Relaxed structures: KVCl6

In KVCl6, a fraction x of the Cl atoms was replaced by Br. Every composition used one cell of 8 atoms with 6 of these sites, and the atoms and the lattice relaxed.

KVCl6 (F-43m), relaxed in vdW-DF3-opt1 (Quantum ESPRESSO):
{"group": "F-43m", "cell": {"a": 9.418}, "sites": [["Cl", "24g", 0.01, 0.25, 0.75], ["K", "4a", 0, 0, 0], ["V", "4d", 0.25, 0.25, 0.75]]}

KVCl6 (F-43m), relaxed in LDA (CP2K):
{"group": "F-43m", "cell": {"a": 9.234}, "sites": [["Cl", "24g", 0.0075, 0.25, 0.25], ["K", "4a", 0, 0, 0], ["V", "4c", 0.25, 0.25, 0.25]]}

KVBrCl5 (Imm2), relaxed in PBEsol (our DFT code):
{"group": "Imm2", "cell": {"a": 6.675, "b": 6.87, "c": 9.775}, "sites": [["Br", "2b", 0, 0.5, 0.4981], ["Cl", "2b", 0, 0.5, 0.993], ["Cl", "8e", 0.2347, 0.271, 0.7487], ["K", "2a", 0, 0, 0.9963], ["V", "2b", 0, 0.5, 0.7679]]}

KVBrCl5 (Imm2), relaxed in vdW-DF3-opt1 (Quantum ESPRESSO):
{"group": "Imm2", "cell": {"a": 6.593, "b": 6.65, "c": 9.743}, "sites": [["Br", "2b", 0, 0.5, 0.4954], ["Cl", "2b", 0, 0.5, 0.9953], ["Cl", "8e", 0.238, 0.2631, 0.7479], ["K", "2a", 0, 0, 0.9993], ["V", "2b", 0, 0.5, 0.7685]]}

KVBrCl5 (Imm2), relaxed in HSE06 (our DFT code):
{"group": "Imm2", "cell": {"a": 6.993, "b": 7.02, "c": 10.246}, "sites": [["Br", "2b", 0, 0.5, 0.9843], ["Cl", "2b", 0, 0.5, 0.5259], ["Cl", "8e", 0.2265, 0.2743, 0.749], ["K", "2a", 0, 0, 0.9986], ["V", "2b", 0, 0.5, 0.745]]}

KVBrCl5 (Imm2), relaxed in LDA (CP2K):
{"group": "Imm2", "cell": {"a": 6.475, "b": 6.548, "c": 9.54}, "sites": [["Br", "2b", 0, 0.5, 0.4907], ["Cl", "2b", 0, 0.5, 0.9993], ["Cl", "8e", 0.2395, 0.262, 0.7475], ["K", "2a", 0, 0, 0.9991], ["V", "2b", 0, 0.5, 0.7708]]}

KVBr4Cl2 (I-4m2), relaxed in PBEsol (our DFT code):
{"group": "I-4m2", "cell": {"a": 7.765, "c": 7.884}, "sites": [["Br", "8h", 0.223, 0.277, 0.25], ["Cl", "4f", 0, 0.5, 0.5304], ["K", "2a", 0, 0, 0], ["V", "2c", 0, 0.5, 0.25]]}

KVBr4Cl2 (I-4m2), relaxed in vdW-DF3-opt1 (Quantum ESPRESSO):
{"group": "I-4m2", "cell": {"a": 7.671, "c": 7.799}, "sites": [["Br", "8h", 0.2268, 0.2732, 0.75], ["Cl", "4f", 0, 0.5, 0.0337], ["K", "2a", 0, 0, 0], ["V", "2d", 0, 0.5, 0.75]]}

KVBr4Cl2 (I-4m2), relaxed in LDA (CP2K):
{"group": "I-4m2", "cell": {"a": 7.563, "c": 7.601}, "sites": [["Br", "8h", 0.2283, 0.2717, 0.75], ["Cl", "4f", 0, 0.5, 0.0379], ["K", "2a", 0, 0, 0], ["V", "2d", 0, 0.5, 0.75]]}

KVBr5Cl (Imm2), relaxed in PBEsol (our DFT code):
{"group": "Imm2", "cell": {"a": 7.178, "b": 8.458, "c": 7.977}, "sites": [["Br", "2b", 0, 0.5, 0.9501], ["Br", "8e", 0.2412, 0.2955, 0.2476], ["Cl", "2b", 0, 0.5, 0.5254], ["K", "2a", 0, 0, 0.0403], ["V", "2b", 0, 0.5, 0.2437]]}

KVBr5Cl (Imm2), relaxed in vdW-DF3-opt1 (Quantum ESPRESSO):
{"group": "Imm2", "cell": {"a": 7.124, "b": 8.39, "c": 7.904}, "sites": [["Br", "2b", 0, 0.5, 0.0529], ["Br", "8e", 0.244, 0.2929, 0.7527], ["Cl", "2b", 0, 0.5, 0.4719], ["K", "2a", 0, 0, 0.9577], ["V", "2b", 0, 0.5, 0.7566]]}

KVBr5Cl (Imm2), relaxed in HSE06 (our DFT code):
{"group": "Imm2", "cell": {"a": 7.659, "b": 8.439, "c": 8.539}, "sites": [["Br", "2b", 0, 0.5, 0.9724], ["Br", "8e", 0.2252, 0.2957, 0.2502], ["Cl", "2b", 0, 0.5, 0.5095], ["K", "2a", 0, 0, 0.0193], ["V", "2b", 0, 0.5, 0.2481]]}

KVBr5Cl (Imm2), relaxed in LDA (CP2K):
{"group": "Imm2", "cell": {"a": 7.033, "b": 8.246, "c": 7.763}, "sites": [["Br", "2b", 0, 0.5, 0.9453], ["Br", "8e", 0.2454, 0.291, 0.2472], ["Cl", "2b", 0, 0.5, 0.53], ["K", "2a", 0, 0, 0.0415], ["V", "2b", 0, 0.5, 0.2442]]}

KVBr6 (F-43m), unstable to distortion according to a learned potential, relaxed in vdW-DF3-opt1 (Quantum ESPRESSO):
{"group": "F-43m", "cell": {"a": 9.976}, "sites": [["Br", "24g", 0.0063, 0.25, 0.25], ["K", "4a", 0, 0, 0], ["V", "4c", 0.25, 0.25, 0.25]]}

KVBr6 (F-43m), unstable to distortion according to a learned potential, relaxed in HSE06 (our DFT code):
{"group": "F-43m", "cell": {"a": 10.466}, "sites": [["Br", "24g", 0.019, 0.25, 0.25], ["K", "4a", 0, 0, 0], ["V", "4c", 0.25, 0.25, 0.25]]}

KVBr6 (F-43m), unstable to distortion according to a learned potential, relaxed in LDA (CP2K):
{"group": "F-43m", "cell": {"a": 9.828}, "sites": [["Br", "24g", 0.0048, 0.25, 0.25], ["K", "4a", 0, 0, 0], ["V", "4c", 0.25, 0.25, 0.25]]}
